Relaxed point defects in Ba3ZrPtSe4S2 (Cc)

Each is one defect in a periodic cell, named by the atoms that it adds and removes. Nearby atoms may have rearranged, and its site needn't be the most stable one. Unless it was free, the lattice is the bulk crystal's, which may come from another functional.

K in place of one Ba atom (Ba17KPt6S12Se24Zr6, charge -1), relaxed in r2SCAN:
66
Lattice="0 12.4589 0 6.86 6.2295 -8.5238 -10.9731 0 -8.6696" pbc="T T T"
Pt -3.694 16.093 -15.906
Ba -4.308 7.909 -15.073
S -1.276 8.352 -14.853
Ba -2.206 11.711 -14.005
Se -2.977 17.539 -14.014
Se -5.126 10.476 -13.205
Se 0.826 16.663 -13.155
Zr -7.653 9.326 -12.778
Zr -1.697 15.543 -12.738
S -3.746 14.155 -12.47
Se -6.024 7.265 -12.139
Se -0.064 13.458 -12.132
Ba -6.797 13.258 -11.992
K -0.873 7.021 -11.941
Pt -4.148 8.816 -11.588
Pt 1.809 14.996 -11.57
Se -8.029 3.936 -11.248
Se -2.134 10.193 -11.158
Ba -4.765 4.544 -10.841
Ba 1.135 10.717 -10.795
S -7.672 10.332 -10.558
S 4.215 10.354 -10.49
S -1.754 16.443 -10.492
Se -9.368 1.113 -9.784
Ba -8.621 6.949 -9.772
Ba 3.243 6.957 -9.67
Se -3.46 7.353 -9.68
Ba -2.645 13.222 -9.72
Se 2.499 13.554 -9.646
Se 6.292 14.422 -8.852
Se -5.577 14.453 -8.938
Se 0.369 8.257 -8.835
Zr -8.136 3.141 -8.511
Zr -2.205 9.393 -8.484
Zr 3.769 15.597 -8.418
S -10.183 4.501 -8.217
S 1.721 4.492 -8.106
S -4.234 10.761 -8.123
Se -6.485 5.189 -7.87
Se -0.536 11.428 -7.787
Se 5.404 17.656 -7.772
Ba -1.339 5.45 -7.708
Ba -7.278 11.679 -7.655
Ba 4.598 11.655 -7.614
Pt -4.594 3.658 -7.328
Pt 1.358 9.909 -7.243
Se -8.521 8.516 -6.958
Se -2.556 2.312 -6.893
Se 3.394 8.541 -6.838
Ba -5.242 7.917 -6.576
Ba 0.705 14.157 -6.499
S -2.197 8.371 -6.254
S 3.771 14.582 -6.205
Se -3.876 5.119 -5.438
Ba 2.815 5.521 -5.387
Ba -3.126 11.736 -5.419
Se 2.073 11.371 -5.336
Se -0.087 4.257 -4.603
Zr -2.636 3.076 -4.172
S -4.641 1.72 -3.868
S 1.262 7.978 -3.818
Se -0.974 13.501 -3.528
Ba -1.81 7.031 -3.392
Pt 0.909 2.583 -3.007
Se -3.031 10.147 -2.606
Ba 0.241 10.764 -2.2

K in place of one Ba atom (Ba17KPt6S12Se24Zr6, charge +1), loosely relaxed in r2SCAN:
66
Lattice="0 12.4589 0 6.86 6.2295 -8.5238 -10.9731 0 -8.6696" pbc="T T T"
Pt -3.785 16.054 -15.989
Ba -4.311 7.903 -15.092
S -1.272 8.303 -14.833
Se -3.058 17.457 -14.076
Ba -2.191 11.666 -13.999
Se -5.083 10.444 -13.167
Se 0.775 16.707 -13.222
Zr -7.612 9.295 -12.774
Zr -1.695 15.478 -12.774
S -3.733 14.134 -12.44
Se -0.012 13.386 -12.287
Se -5.986 7.24 -12.114
Ba -0.797 7.02 -11.907
Ba -6.781 13.22 -11.928
Pt -4.095 8.771 -11.576
Pt 1.501 15.135 -11.4
Se -8.051 3.908 -11.256
Se -2.059 10.114 -11.147
Ba -4.764 4.487 -10.848
Ba 1.225 10.737 -10.726
S -7.657 10.329 -10.55
S -1.698 16.538 -10.578
Se 2.566 16.925 -10.237
Se -9.414 1.146 -9.795
Ba -8.56 6.916 -9.786
Se -3.4 7.315 -9.666
K 3.61 7.446 -9.667
Ba -2.653 13.136 -9.746
Se 2.554 13.646 -9.68
Se -5.582 14.406 -8.933
Se 0.389 8.177 -8.793
Zr -8.111 3.131 -8.512
Zr -2.126 9.361 -8.421
Zr 4.045 15.497 -8.266
S -10.159 4.492 -8.206
S -4.202 10.739 -8.156
S 1.716 4.368 -8.141
Se -6.474 5.17 -7.885
Se 5.379 17.694 -7.857
Se -0.515 11.412 -7.812
Ba -1.394 5.415 -7.705
Ba -7.294 11.656 -7.705
Ba 4.617 11.565 -7.617
Pt -4.587 3.635 -7.363
Pt 1.368 9.881 -7.23
Se -2.553 2.28 -6.958
Se -8.592 8.511 -6.994
Se 3.405 8.549 -6.789
Ba -5.244 7.935 -6.646
Ba 0.766 14.056 -6.556
S -2.23 8.479 -6.123
S 3.826 14.567 -6.098
Se -3.85 5.133 -5.507
Ba 2.873 5.563 -5.392
Ba -3.16 11.769 -5.447
Se 2.108 11.341 -5.335
Se -0.006 4.198 -4.764
Zr -2.642 3.06 -4.268
S -4.657 1.773 -3.885
S 1.293 7.961 -3.803
Se -0.969 13.465 -3.67
Ba -1.697 6.88 -3.471
Pt 0.915 2.549 -3.083
Ba 0.326 10.837 -2.254
S -2.533 4.191 -2.086
Se -0.577 8.179 -0.507

K in place of one Ba atom (Ba17KPt6S12Se24Zr6, atomic moments summing to 0.7 μB), relaxed in r2SCAN:
66
Lattice="0 12.4589 0 6.86 6.2295 -8.5238 -10.9731 0 -8.6696" pbc="T T T"
Pt -3.67 16.102 -15.843
Ba -4.329 7.943 -15.191
S -1.25 8.436 -14.765
Ba -2.191 11.737 -14.05
Se -2.961 17.632 -13.992
Se -5.113 10.499 -13.229
Se 0.856 16.756 -13.061
Zr -1.764 15.587 -12.757
S -3.776 14.212 -12.46
Se -6.002 7.287 -12.188
Se -0.089 13.567 -12.101
Ba -6.891 13.279 -11.955
Ba -0.93 7.075 -11.9
Pt -4.151 8.835 -11.626
Pt 1.861 15.016 -11.534
Se -8.023 3.925 -11.268
Se -2.137 10.211 -11.197
Ba -4.811 4.549 -10.829
Ba 1.035 10.896 -10.76
S 3.671 9.386 -10.658
S -7.643 10.371 -10.595
S -1.747 4.126 -10.524
Ba -8.563 6.968 -9.784
Se -9.412 1.11 -9.675
Se -3.469 7.36 -9.721
Ba -2.713 13.207 -9.74
Se 2.691 13.455 -9.725
K 3.071 6.62 -9.523
Se 0.304 8.241 -8.899
Se -5.606 14.457 -8.912
Se 6.362 14.424 -8.789
Zr -8.161 3.115 -8.532
Zr -2.223 9.412 -8.518
Zr 3.832 15.576 -8.381
S -10.197 4.525 -8.255
S -4.258 10.771 -8.158
S 1.678 4.289 -8.029
Se -6.475 5.196 -7.866
Se -0.551 11.453 -7.854
Ba -1.34 5.483 -7.696
Ba -7.297 11.699 -7.706
Se 5.408 17.619 -7.72
Ba 4.636 11.682 -7.507
Pt -4.609 3.652 -7.3
Pt 1.337 9.9 -7.308
Se -2.638 2.22 -6.877
Se -8.456 8.566 -6.934
Se 3.37 8.553 -6.885
Ba 0.805 14.099 -6.568
Ba -5.225 7.912 -6.506
S -2.195 8.439 -6.266
S 3.845 14.498 -6.192
Se -3.81 5.095 -5.416
Ba 2.865 5.534 -5.407
Se 2.07 11.337 -5.41
Ba -3.04 11.58 -5.426
Se -0.11 4.576 -4.592
Zr -2.145 3.047 -4.402
Zr 3.313 9.333 -4.147
S 1.276 7.991 -3.805
Se -0.85 13.343 -3.805
S -4.416 2.102 -3.494
Ba -1.782 7.213 -3.494
Pt 0.83 2.641 -3.159
Se -2.98 10.141 -2.556
Ba 0.277 10.79 -2.112

K in place of one Ba atom (Ba17KPt6S12Se24Zr6, charge +3), loosely relaxed in r2SCAN:
66
Lattice="0 12.4589 0 6.86 6.2295 -8.5238 -10.9731 0 -8.6696" pbc="T T T"
Pt -3.822 16.092 -15.779
Ba -4.233 7.922 -15.054
S -1.18 8.372 -14.801
Ba -2.165 11.792 -14.056
Se -2.988 17.597 -13.983
Se -5.066 10.583 -13.205
Se 0.86 16.738 -13.191
Zr -1.683 15.548 -12.793
Zr -7.439 9.478 -12.632
S -3.724 14.208 -12.497
Se -0.017 13.485 -12.263
Se -6.086 7.363 -11.953
Ba -0.848 6.986 -11.927
Ba -6.725 13.299 -11.867
Pt -4.164 8.879 -11.589
Pt 1.746 15.064 -11.53
Se -8.028 3.926 -11.295
Se -2.056 10.118 -11.258
Ba -4.745 4.526 -10.906
Ba 1.215 10.759 -10.934
S -1.68 16.529 -10.564
Se 3.499 16.516 -10.613
S -7.662 10.579 -10.515
Se -9.499 1.28 -9.757
Ba -8.756 6.952 -9.765
Se -3.422 7.331 -9.779
Ba -2.551 13.189 -9.815
Se 2.394 13.573 -9.672
Ba 3.522 7.209 -9.643
Se -5.553 14.404 -8.995
Se 0.486 8.154 -8.799
Zr -2.19 9.38 -8.571
Se 6.108 14.421 -8.643
Zr -7.963 3.171 -8.472
S -10.068 4.483 -8.214
S -4.141 10.789 -8.175
Zr 3.605 15.338 -8.122
Se -6.462 5.275 -7.965
Se -0.456 11.308 -8.033
Ba 4.8 11.417 -7.925
Ba -1.479 5.405 -7.738
Ba -7.182 11.736 -7.61
Pt -4.673 3.637 -7.381
Pt 1.513 9.948 -7.423
Se 5.108 17.497 -7.432
S 1.368 4.09 -7.151
Se -2.659 2.254 -7.002
Se -8.542 8.634 -7.027
Se 3.511 8.618 -6.791
Ba -5.257 7.977 -6.659
K 0.354 13.818 -6.577
S -2.194 8.39 -6.302
S 3.448 13.538 -6.21
Se 2.151 11.482 -5.638
Se -3.922 5.11 -5.522
Ba -3.003 11.538 -5.382
Ba 2.753 5.933 -5.21
Se 0.202 4.043 -4.896
Zr -2.74 2.966 -4.435
S -4.67 1.691 -3.83
S 1.216 8.446 -3.808
Se -0.986 13.476 -3.593
Ba -1.954 7.278 -3.432
Pt 0.983 2.51 -3.168
S -2.401 4.278 -2.363
Ba 0.203 10.85 -1.899

K in place of one Ba atom (Ba17KPt6S12Se24Zr6, charge +2, atomic moments summing to 0.7 μB), loosely relaxed in r2SCAN:
66
Lattice="0 12.4589 0 6.86 6.2295 -8.5238 -10.9731 0 -8.6696" pbc="T T T"
Pt -3.715 16.075 -15.787
Ba -4.278 7.864 -15.077
S -1.199 8.354 -14.796
Ba -2.172 11.781 -14.031
Se -2.928 17.598 -13.977
Se -5.083 10.531 -13.251
Se 0.877 16.721 -13.142
Zr -1.667 15.555 -12.77
Zr -7.517 9.425 -12.723
S -3.703 14.202 -12.476
Se -0.026 13.507 -12.152
Se -6.117 7.329 -12.053
Ba -0.87 6.985 -11.918
Ba -6.696 13.287 -11.918
Pt -4.183 8.841 -11.618
Pt 1.826 15.03 -11.544
Se -8.035 3.93 -11.28
Se -2.113 10.122 -11.225
Ba -4.751 4.56 -10.894
Ba 1.113 10.7 -10.897
S 4.195 10.355 -10.611
S -7.662 10.567 -10.583
S -1.71 16.545 -10.539
Ba -8.73 6.96 -9.772
Ba -2.556 13.224 -9.754
Se -9.419 1.224 -9.744
Se -3.439 7.367 -9.749
Se 2.461 13.44 -9.75
Ba 3.304 6.965 -9.589
Se -5.537 14.422 -8.985
Se 0.426 8.242 -8.757
Se 6.174 14.426 -8.658
Zr 3.554 15.467 -8.565
Zr -2.166 9.402 -8.492
Zr -7.939 3.177 -8.447
S -10.063 4.443 -8.223
S -4.164 10.783 -8.16
S 1.689 4.454 -7.984
Se -6.454 5.28 -7.929
Se -0.489 11.433 -7.917
Ba 4.801 11.445 -7.812
Ba -1.412 5.398 -7.693
Ba -7.18 11.686 -7.634
Pt 1.471 10.035 -7.369
Se 5.188 17.381 -7.418
Pt -4.658 3.645 -7.345
Se -8.457 8.578 -6.995
Se -2.643 2.297 -6.909
Se 3.428 8.605 -6.788
Ba -5.223 7.968 -6.581
K 0.464 14.238 -6.61
S -2.177 8.342 -6.28
S 3.447 13.63 -6.228
Se 2.141 11.664 -5.645
Se -3.955 5.083 -5.446
Ba -3.015 11.671 -5.433
Ba 2.626 5.715 -5.332
Se -0.14 4.216 -4.474
Zr -2.719 2.997 -4.245
S -4.695 1.636 -3.809
S 1.212 8.344 -3.828
Se -1.004 13.473 -3.477
Ba -1.85 7.066 -3.432
Pt 0.91 2.548 -3.02
Se -3.029 10.171 -2.513
Ba 0.219 10.793 -1.938
